Relaxed crystal structures

NpPd3 (Pm-3m), relaxed in PBE:
{"group": "Pm-3m", "cell": {"a": 4.152}, "sites": [["Np", "1a", 0, 0, 0], ["Pd", "3c", 0, 0.5, 0.5]]}

NpPd2Al3 (P6/mmm), relaxed in PBE:
{"group": "P6/mmm", "cell": {"a": 5.407, "c": 4.232}, "sites": [["Np", "1a", 0, 0, 0], ["Pd", "2c", "1/3", "2/3", 0], ["Al", "3g", 0.5, 0, 0.5]]}

NpPdSn (P-62m), relaxed in PBE:
{"group": "P-62m", "cell": {"a": 7.524, "c": 4.149}, "sites": [["Np", "3g", 0.5789, 0, 0.5], ["Sn", "3f", 0.2509, 0, 0], ["Pd", "2c", "1/3", "2/3", 0], ["Pd", "1b", 0, 0, 0.5]]}

NpPd2Si2 (I4/mmm), relaxed in PBE:
{"group": "I4/mmm", "cell": {"a": 4.074, "c": 10.335}, "sites": [["Np", "2a", 0, 0, 0], ["Pd", "4d", 0, 0.5, 0.25], ["Si", "4e", 0, 0, 0.3872]]}

Np2Pd2In (P4/mbm), relaxed in PBE:
{"group": "P4/mbm", "cell": {"a": 7.723, "c": 3.793}, "sites": [["Np", "4h", 0.1721, 0.6721, 0.5], ["Pd", "4g", 0.3703, 0.8703, 0], ["In", "2a", 0, 0, 0]]}

NpPd2Cd3 (P6/mmm), relaxed in PBE:
{"group": "P6/mmm", "cell": {"a": 5.693, "c": 4.592}, "sites": [["Np", "1a", 0, 0, 0], ["Pd", "2c", "1/3", "2/3", 0], ["Cd", "3g", 0.5, 0, 0.5]]}

NpPdSb (P63mc), relaxed in PBE:
{"group": "P6_3mc", "cell": {"a": 4.65, "c": 7.457}, "sites": [["Np", "2a", 0, 0, 0], ["Pd", "2b", "1/3", "2/3", 0.326], ["Sb", "2b", "1/3", "2/3", 0.7335]]}

PdNpTe (P63/mmc), relaxed in PBE:
{"group": "P6_3/mmc", "cell": {"a": 4.687, "c": 7.416}, "sites": [["Np", "2a", 0, 0, 0], ["Pd", "2c", "1/3", "2/3", 0.25], ["Te", "2d", "1/3", "2/3", 0.75]]}

NpPdPb (P63/mmc), relaxed in PBE:
{"group": "P6_3/mmc", "cell": {"a": 5.079, "c": 5.91}, "sites": [["Np", "2a", 0, 0, 0], ["Pd", "2c", "1/3", "2/3", 0.25], ["Pb", "2d", "1/3", "2/3", 0.75]]}

NpPd3Si2 (Imma), relaxed in PBE:
{"group": "Imma", "cell": {"a": 7.13, "b": 9.999, "c": 5.752}, "sites": [["Np", "4e", 0, 0.25, 0.7362], ["Pd", "4c", 0.25, 0.25, 0.25], ["Pd", "8f", 0.3017, 0, 0], ["Si", "8h", 0, 0.0783, 0.1761]]}

NpPd3Be2 (P6/mmm), relaxed in PBE:
{"group": "P6/mmm", "cell": {"a": 5.554, "c": 3.396}, "sites": [["Np", "1a", 0, 0, 0], ["Be", "2c", "1/3", "2/3", 0], ["Pd", "3g", 0.5, 0, 0.5]]}

NpPd2 (Fd-3m), relaxed in PBE:
{"group": "Fd-3m", "origin": 2, "cell": {"a": 7.674}, "sites": [["Np", "8a", 0.125, 0.125, 0.125], ["Pd", "16d", 0.5, 0.5, 0.5]]}

Sr2NpPd6 (P-3m1), relaxed in PBE:
{"group": "P-3m1", "cell": {"a": 5.531, "c": 13.721}, "sites": [["Np", "2d", "1/3", "2/3", 0.0289], ["Sr", "2d", "1/3", "2/3", 0.2864], ["Sr", "2c", 0, 0, 0.3748], ["Pd", "1a", 0, 0, 0], ["Pd", "2d", "1/3", "2/3", 0.6689], ["Pd", "3f", 0.5, 0, 0.5], ["Pd", "6i", 0.8317, 0.1683, 0.1595]]}

NpPd2Sb2 (I4/mmm), relaxed in PBE:
{"group": "I4/mmm", "cell": {"a": 4.427, "c": 11.525}, "sites": [["Np", "2a", 0, 0, 0], ["Pd", "4d", 0, 0.5, 0.25], ["Sb", "4e", 0, 0, 0.3776]]}
